Relaxed structures from a DFT study of a free-standing 1.14 nm thick (100) film of Rh (Fm-3m); 6 atomic layers, with 6.9 F atoms/nm² adsorbed in an ordered layer on the top face

They can include metastable forms, forms that only their symmetry keeps from distorting, and reference structures, such as a clean host or a free molecule. Many lattices were held, and may come from another functional.

A film (1 F and 12 Rh atoms), relaxed in PBEsol:
13
Lattice="2.6902 2.6902 0 -2.6902 2.6902 0 0 0 24.5" pbc="T T F"
Rh -1.266 1.345 7.566
Rh -1.259 4.035 7.566
Rh -2.608 2.693 9.358
Rh 0.082 2.688 9.358
Rh -1.261 1.345 11.239
Rh -1.264 4.035 11.239
Rh -2.608 2.686 13.133
Rh 0.082 2.695 13.133
Rh -1.278 1.345 15.006
Rh -1.247 4.035 15.006
Rh -2.608 2.655 16.833
Rh 0.082 2.726 16.833
F 0.082 1.345 18.384

A film (1 F and 12 Rh atoms), relaxed in r2SCAN:
13
Lattice="2.6902 2.6902 0 -2.6902 2.6902 0 0 0 24.5" pbc="T T F"
Rh -1.265 1.345 7.5
Rh -1.26 4.035 7.5
Rh -2.608 2.694 9.319
Rh 0.082 2.686 9.319
Rh -1.261 1.345 11.221
Rh -1.265 4.035 11.221
Rh -2.608 2.684 13.141
Rh 0.082 2.697 13.141
Rh -1.276 1.345 15.034
Rh -1.249 4.035 15.034
Rh -2.608 2.642 16.892
Rh 0.082 2.739 16.892
F 0.082 1.345 18.44

A film (1 F and 12 Rh atoms), relaxed in PBEsol:
13
Lattice="2.6902 2.6902 0 -2.6902 2.6902 0 0 0 24.5" pbc="T T F"
Rh -1.335 1.348 7.626
Rh -1.335 4.038 7.626
Rh -2.68 2.693 9.416
Rh 0.011 2.693 9.418
Rh -1.335 1.348 11.298
Rh -1.335 4.038 11.298
Rh -2.68 2.693 13.188
Rh 0.011 2.693 13.188
Rh -1.335 1.348 15.07
Rh -1.335 4.038 15.07
Rh -2.68 2.693 16.886
Rh 0.011 2.693 16.857
F -2.68 2.693 18.781

A film (1 F and 12 Rh atoms), relaxed in r2SCAN:
13
Lattice="2.6902 2.6902 0 -2.6902 2.6902 0 0 0 24.5" pbc="T T F"
Rh -1.335 1.348 7.558
Rh -1.335 4.038 7.558
Rh -2.68 2.693 9.373
Rh 0.011 2.693 9.378
Rh -1.335 1.348 11.279
Rh -1.335 4.038 11.279
Rh -2.68 2.693 13.196
Rh 0.011 2.693 13.2
Rh -1.335 1.348 15.1
Rh -1.335 4.038 15.1
Rh -2.68 2.693 16.94
Rh 0.011 2.693 16.919
F -2.68 2.693 18.843
